Relaxed surfaces of CaK2Sb4O12 (R-3)

Miller indices refer to the conventional cell with roughly a = 5.3 Å, c = 33.5 Å. A slab's termination, or an adsorbate's site, needn't be the most stable one. Unless it was free, the lattice is the bulk crystal's, which may come from another functional.

A (0001) slab (1 Ca, 2 K, 12 O and 4 Sb atoms), relaxed in r2SCAN:
19
Lattice="5.3256 0 0 -2.6628 4.6121 0 0 0 25.7714" pbc="T T F"
K 0 0 7.934
O 2.121 0 9.252
O -1.061 1.837 9.252
O 1.602 2.775 9.252
Sb 2.663 1.537 10.388
Sb 0 3.075 10.386
O 3.382 0 11.468
O 0.972 1.684 11.468
O -1.691 2.929 11.468
Ca 0 0 12.886
O 1.944 0 14.303
O -0.972 1.684 14.303
O 1.691 2.929 14.303
Sb 2.663 1.537 15.385
Sb 0 3.075 15.384
O 3.205 0 16.519
O 1.06 1.837 16.519
O -1.602 2.775 16.519
K 0 0 17.837

A (01-15) slab (3 Ca, 6 K, 36 O and 12 Sb atoms), relaxed in r2SCAN:
57
Lattice="5.3256 0 0 2.6628 13.5215 0 0 0 26.5835" pbc="T T F"
K 2.537 4.465 6.29
O 5.185 4.313 6.696
O 1.564 2.432 7.993
Sb 5.215 3.45 8.34
O 6 12.353 8.718
O 6.967 9.633 8.89
O 4.209 1.882 8.966
O 3.578 4.365 9.034
O 4.364 9.124 9.492
Sb 5.452 10.763 9.495
Sb 2.531 2.806 9.684
Ca 7.795 13.38 9.75
O 0.938 4.049 9.887
K 5.369 6.806 9.981
O 3.684 11.452 10.187
O 1.771 1.12 10.452
Sb 2.749 9.7 10.505
O 2.233 7.868 11.067
O 6.422 10.679 11.205
O 3.084 2.984 11.582
O 4.212 0.227 11.849
Sb 2.517 1.183 12.308
K 5.299 4.253 12.278
O 3.529 9.647 12.36
O 4.43 6.809 12.597
O 4.201 13.059 12.855
Sb 2.795 7.89 12.966
O 0.924 2.013 13.164
Ca 5.326 10.899 13.292
O 1.738 6.264 13.419
Sb 5.194 0.388 13.617
O 6.45 8.74 13.728
O 3.559 1.469 13.986
O 7.123 12.152 14.223
K 2.69 4.025 14.305
Sb 5.471 7.094 14.276
O 3.776 8.05 14.734
O 4.904 5.294 15.001
O 4.229 11.12 15.379
O 0.43 0.409 15.517
O 6.218 7.157 16.132
Sb 2.577 12.099 16.079
O 6.968 10.347 16.397
K 2.619 1.471 16.602
O 1.725 4.228 16.696
Ca 2.856 8.419 16.833
Sb 5.457 5.471 16.899
Sb 5.2 11.036 17.088
O 6.287 12.675 17.091
O 4.41 3.913 17.55
O 3.78 6.395 17.618
O 3.684 12.166 17.693
O 4.651 9.446 17.865
Sb 2.773 4.828 18.243
O 6.425 5.845 18.59
O 2.803 3.964 19.888
K 5.451 3.812 20.293

A (10-17) slab (4 Ca, 8 K, 48 O and 16 Sb atoms), relaxed in r2SCAN:
76
Lattice="5.3256 0 0 -2.6628 15.4776 0 0 0 27.936" pbc="T T F"
K 2.8 7.562 6.456
O 0.132 7.479 7
O 3.711 0.505 7.825
O -1.5 9.629 7.9
O 2.032 13.289 8.065
O 0.986 1.136 8.371
Sb 0.13 8.619 8.474
Sb 2.57 14.981 8.608
K -0.006 3.507 8.67
O 1.131 10.306 8.713
O 1.819 7.905 9.249
Ca 0.2 12.435 9.183
Sb 2.614 0.699 9.438
O -0.98 14.401 9.367
Sb 2.816 9.606 9.599
O 3.141 2.584 9.693
O -0.931 8.406 10.097
O -1.787 11.366 10.132
O 1.612 15.334 10.284
O 1.008 3.868 11.002
O 1.863 1.034 11.275
O 1.083 12.428 11.322
O 2.208 9.666 11.487
Sb 2.613 2.862 11.596
O 3.675 4.521 11.689
K 2.575 6.738 11.668
Sb 2.759 11.542 11.994
O -1.617 13.29 12.226
Ca 0.023 0.04 12.426
O 4.294 2.187 12.485
K 0.019 8.574 12.522
Sb -0.047 3.934 12.672
O -0.942 10.917 12.928
O 0.491 5.833 12.995
Sb 0.084 12.633 13.057
O 1.628 3.049 13.344
O 0.772 14.468 13.4
O 1.686 11.583 13.66
O 3.64 7.101 14.276
O 4.554 4.217 14.536
O 1.035 0.157 14.592
Sb -0.084 6.051 14.879
O -0.491 12.852 14.941
O 0.942 7.767 15.008
Sb 0.047 14.75 15.264
K -0.019 10.11 15.414
O 3.695 1.02 15.451
Ca 2.64 3.167 15.51
O 1.617 5.394 15.71
Sb 2.567 7.143 15.942
O 1.651 14.163 16.247
Sb 0.05 0.345 16.34
K 2.75 11.946 16.268
O 3.118 9.018 16.449
O 4.242 6.257 16.614
O 0.8 2.173 16.661
O -1.008 14.816 16.934
O 3.714 3.35 17.652
O 1.787 7.319 17.804
O 0.931 10.279 17.839
O 4.847 0.622 18.243
Sb 2.51 9.079 18.337
Sb 0.049 2.507 18.498
O 0.98 4.283 18.569
O -1.819 10.779 18.687
Ca -0.2 6.25 18.754
O -1.131 8.379 19.223
Sb 2.756 3.704 19.328
K 0.006 15.177 19.266
Sb -0.13 10.066 19.462
O 1.677 2.071 19.565
O 3.294 5.395 19.871
O 1.5 9.055 20.036
O 4.277 2.702 20.111
O -0.132 11.206 20.936
K 2.526 11.122 21.48

A (2-1-13) slab (4 Ca, 8 K, 48 O and 16 Sb atoms), relaxed in r2SCAN:
76
Lattice="9.2243 0 0 -1.5374 11.4382 0 0 0 25.8997" pbc="T T F"
O 6.381 1.479 7.881
O 2.943 1.604 7.863
K 5.016 5.763 7.985
O 0.009 3.731 8.108
O 1.068 8.752 8.498
O 0.086 1.274 8.616
Sb 7.743 2.463 8.644
Sb 1.57 2.582 8.614
O 4.985 8.359 8.721
Ca 4.607 0.652 9.136
O 6.679 4.131 9.098
O 2.638 4.261 9.084
O 7.703 8.132 9.586
K -0.19 5.843 9.713
Sb -0.02 9.465 9.793
K 2.824 7.431 9.916
Sb 6.111 9.268 9.872
O 7.605 10.593 10.139
O 4.807 10.76 10.41
O 1.268 10.892 10.486
O 7.546 2.263 10.595
O 1.701 2.385 10.571
O 4.617 2.495 10.6
Sb 6.18 3.695 10.982
Sb 3.089 3.769 10.972
O 4.656 5.009 11.034
O 0.434 8.701 11.534
Ca 0.048 1.117 11.714
O 7.49 4.985 11.705
O 1.812 5.11 11.697
O 5.82 8.768 11.721
O 3.103 9 12
Sb 1.54 10.153 12.345
Sb 4.6 10.252 12.333
O 4.58 0.02 12.723
O 6.224 3.113 12.915
O 3.027 3.217 12.901
K 7.843 7.668 12.928
K 4.456 6.869 12.972
O 0.048 11.321 12.999
O 6.075 11.425 12.985
O 0.032 3.079 13.176
Sb 7.699 4.285 13.566
Sb 1.535 4.385 13.554
O -0.028 5.537 13.9
Ca 4.564 1.982 14.185
O 6.479 5.77 14.179
O 1.262 9.428 14.202
O 4.809 9.553 14.195
O 2.641 5.837 14.366
O 7.643 9.529 14.865
Sb -0.014 10.769 14.927
Sb 6.119 10.842 14.917
O -0.004 0.604 15.3
O 2.911 0.714 15.329
O 6.291 0.837 15.305
O 1.807 3.646 15.413
O 7.493 3.777 15.49
O 4.694 3.945 15.761
Sb 6.188 5.27 16.027
K 0.251 7.107 15.983
Sb 3.095 5.073 16.106
K 3.264 8.695 16.186
O 4.596 6.406 16.314
Ca 0.005 2.447 16.764
O 0.436 10.277 16.816
O 5.62 10.407 16.802
O 7.314 6.179 17.179
Sb 3.042 0.518 17.286
Sb 6.093 0.637 17.256
O 4.526 1.825 17.283
O 2.007 5.786 17.402
O 3.066 10.807 17.792
K 7.283 8.774 17.915
O 1.669 1.495 18.036
O 7.455 1.621 18.019

A (11-20) slab (4 Ca, 8 K, 48 O and 16 Sb atoms), relaxed in r2SCAN with the first 30 atoms held:
76
Lattice="9.2243 0 0 3.0748 11.1239 0 0 0 25.6864" pbc="T T F"
O 4.623 1.413 10.798
O 7.701 7.492 10.962
Ca 0 0 11.512
Sb 3.075 2.467 11.512
Sb 6.15 2.521 11.512
K 9.224 5.106 11.512
K 3.075 6.018 11.512
Sb 6.15 8.603 11.512
Sb 9.224 8.657 11.512
O 4.598 3.632 12.062
O 7.676 9.711 12.226
O 4.768 9.711 12.477
O 10.617 9.711 12.495
O 1.837 3.632 12.556
O 7.402 3.632 12.581
O 5.85 7.492 13.131
O 9.509 7.492 13.106
O 2.919 1.413 13.209
O 6.295 1.413 13.191
O 9.235 1.413 13.461
O 3.089 7.492 13.625
Ca 4.612 0 14.175
Sb 1.537 2.521 14.175
Sb 7.687 2.467 14.175
K 4.612 5.106 14.175
K 7.687 6.018 14.175
Sb 10.762 8.603 14.175
Sb 4.612 8.657 14.175
O 9.21 3.632 14.725
O 3.064 9.711 14.889
O 5.759 8.336 7.441
O 9.639 8.511 7.435
O 2.935 1.542 7.9
O 6.265 1.527 7.891
K 4.554 3.7 7.915
K 7.771 6.88 8.089
O 9.214 1.056 8.348
O 3.074 7.464 8.287
Ca 4.623 0.027 8.863
Sb 1.507 2.187 8.908
Sb 7.687 2.173 8.907
O 9.205 3.513 8.927
Sb 4.623 8.558 8.864
Sb 10.784 8.6 8.863
O 3.099 9.709 9.5
O 6.533 3.544 9.829
O 2.666 3.545 9.867
O 5.974 9.742 9.879
O 9.449 9.794 9.904
O 4.937 7.446 10.441
O 10.404 7.453 10.419
O 1.66 1.331 10.662
O 7.567 1.362 10.681
O 6.027 9.793 15.024
O 9.344 9.762 15.006
O 2.75 3.678 15.245
O 6.507 3.671 15.267
O 7.462 1.33 15.782
O 1.713 1.382 15.807
O 5.021 7.579 15.819
O 10.378 7.58 15.857
O 4.588 1.415 16.187
Sb 6.127 2.524 16.823
Sb 3.064 2.566 16.822
O 7.706 7.611 16.76
Sb 6.18 8.936 16.778
Sb 9.224 8.951 16.779
Ca 12.288 11.097 16.823
O 7.697 10.068 17.339
O 4.613 3.66 17.399
K 9.14 4.243 17.597
K 3.133 7.424 17.771
O 4.752 9.582 17.786
O 10.646 9.597 17.796
O 1.928 2.788 18.245
O 7.272 2.612 18.251

A (10-14) slab (3 Ca, 6 K, 36 O and 12 Sb atoms), relaxed in r2SCAN with the first 22 atoms held:
57
Lattice="5.3256 0 0 0 12.7106 0 0 0 27.7958" pbc="T T F"
O 3.628 3.961 11.816
O 4.282 1.495 11.943
O 4.612 7.248 11.921
Sb 0 3.114 12.462
O 3.732 10.077 12.452
Ca 2.663 6.016 12.614
O 1.594 1.956 12.777
Sb 0 8.919 12.766
O 0.714 4.785 13.307
O 1.044 10.538 13.286
O 1.697 8.072 13.412
Sb 2.663 9.711 14.085
K 0 0.006 14.18
O 4.776 2.83 14.359
O 4.342 8.671 14.495
O 3.646 5.594 14.77
O 3.213 11.434 14.906
K 2.663 1.548 15.084
Sb 0 4.554 15.18
O 0.965 6.192 15.853
O 1.619 3.726 15.979
O 1.949 9.479 15.958
O 1.029 1.938 7.668
O 2.087 5.014 7.91
O 3.388 12.316 7.92
Sb 2.484 1.115 8.444
O 1.071 7.678 8.416
Ca 0.197 3.868 8.634
K 2.083 10.111 8.607
Sb 2.609 6.495 8.897
O 3.676 8.147 9.11
O 3.515 2.539 9.321
O 4.388 5.756 9.48
Sb 5.302 7.459 10.051
O 1.988 0.658 10.287
O 1.639 6.409 10.589
O 1.015 3.381 10.742
O 0.525 9.196 10.81
K 4.867 11.876 10.761
Sb 2.668 2.329 11.184
Sb 2.658 5.299 16.493
O 1.057 12.361 16.531
Ca 0.011 8.229 16.598
O 4.293 4.253 16.85
Sb 2.657 11.141 16.795
O 3.375 7.059 17.249
O 3.682 0.008 17.419
O 4.33 10.232 17.486
Sb 0.006 11.829 18.099
O 2.117 5.15 18.433
O 1.682 10.792 18.464
O 0.753 7.761 18.73
Sb 2.42 7.024 18.978
K 4.955 4.832 19.33
O 5.275 12.587 19.794
K 2.635 12.453 20.328
O 3.46 6.894 20.471

A (3-1-24) slab (7 Ca, 14 K, 84 O and 28 Sb atoms), relaxed in r2SCAN with the first 57 atoms held:
133
Lattice="11.5411 0 0 2.4575 13.8743 0 0 0 28.3751" pbc="T T F"
O 12.634 8.525 11.94
O 4.268 9.829 11.996
Ca 1.229 0.804 12.116
O 5.219 2.12 12.063
Sb 10.802 4.219 12.052
O 12.188 5.654 12.236
Sb 5.654 11.264 12.18
O 11.237 13.363 12.168
O 3.822 6.959 12.292
Sb 5.297 8.261 12.738
O 7.184 12.428 12.716
K 7.379 4.826 12.778
O 6.702 9.665 12.752
O 3.369 3.669 12.899
O 11.859 2.832 13.039
K 7.849 1.676 13.16
O 10.501 7.949 13.222
O 10.983 10.711 13.186
Sb 12.387 12.115 13.2
O 13.862 13.418 13.646
O 3.039 0.847 13.702
Ca 2.458 5.697 13.822
O 6.448 7.013 13.77
Sb 12.03 9.112 13.758
Sb 4.426 2.282 13.886
O 10.008 4.382 13.875
O 1.876 10.547 13.942
O 5.051 11.852 13.998
O 5.955 3.446 14.422
Sb 6.526 13.154 14.444
O 5.473 0.684 14.458
K 8.607 9.719 14.484
O 4.597 8.562 14.605
O 1.546 7.725 14.745
O 9.754 1.73 14.892
Sb 11.159 3.134 14.907
K 9.077 6.569 14.866
O 11.73 12.841 14.928
O 1.093 4.436 15.352
O 4.268 5.74 15.408
Sb 10.802 0.131 15.464
Ca 3.686 10.59 15.529
O 7.677 11.906 15.476
O 0.647 1.566 15.649
Sb 5.654 7.175 15.593
O 11.237 9.275 15.581
O 3.822 2.87 15.705
O 7.184 8.339 16.129
K 7.379 0.737 16.191
Sb 5.297 4.172 16.15
O 6.702 5.577 16.165
O 5.826 13.455 16.312
O 2.775 12.618 16.452
O 10.501 3.86 16.635
O 10.983 6.623 16.599
Sb 12.387 8.027 16.613
K 10.306 11.462 16.573
O 9.905 7.676 7.491
O 2.087 2.83 7.828
O 9.874 3.354 8.294
O 12.56 9.452 8.582
Sb 11.142 8.297 8.688
K 5.794 9.077 8.678
K 8.684 5.618 8.772
O 3.954 11 8.813
O 6.4 13.661 8.786
O 1.468 0.15 8.904
Sb 2.901 1.516 8.85
Ca 1.193 4.582 8.904
O 4.596 2.485 9.285
O 3.678 7.549 9.265
Sb 4.956 12.436 9.436
O 10.707 12.063 9.506
O 11.882 6.713 9.634
O 8.532 0.976 9.673
Sb 9.964 2.301 9.805
K 6.077 0.233 10.19
O 3.005 4.882 10.309
Ca 2.518 9.773 10.268
O 6.351 11.235 10.286
O 11.564 3.442 10.419
O 10.18 8.527 10.386
Sb 11.9 13.172 10.361
O 10.91 0.674 10.467
Sb 4.36 6.368 10.527
O 2.566 2.029 10.726
O 5.471 4.775 10.86
Sb 4.076 3.325 11.014
O 5.936 7.53 10.978
K 9.09 10.783 11.195
O 13.084 11.816 11.306
O 4.521 12.683 11.333
O 9.236 3.115 11.442
O 9.776 5.807 11.379
Sb 11.174 7.211 11.509
O 2.355 9.345 16.914
Sb 11.986 5.031 17.144
O 5.473 10.669 17.101
O 6.484 2.945 17.158
O 9.982 0.194 17.323
O 4.98 7.815 17.337
Sb 6.904 12.122 17.305
Ca 2.391 1.481 17.352
O 1.868 6.454 17.362
Sb 6.476 9.129 17.786
O 7.883 10.519 17.947
O 8.478 13.237 17.859
O 4.6 4.485 18.007
O 1.561 3.598 18.088
Sb 13.796 12.915 18.292
O 11.862 8.816 18.368
K 8.12 6.037 18.682
Sb 1.971 9.917 18.745
O 12.363 11.566 18.687
O 0.772 0.497 18.895
Ca 3.675 6.57 18.86
O 3.328 11.333 18.899
Sb 5.795 3.121 18.974
O 11.317 5.231 19.049
O 6.198 12.885 18.962
O 4.278 1.808 19.081
K 9.711 2.17 19.215
Sb 5.342 0.13 19.549
O 6.794 1.49 19.528
O 6.694 8.407 19.473
Sb 1.136 4.108 19.936
O 2.704 8.601 19.857
O 6.663 4.374 20.001
O 2.386 5.397 20.419
K 12.043 7.405 20.648
K 6.425 11.002 20.875
O 11.768 2.938 20.989
O 7.966 13.146 21.157
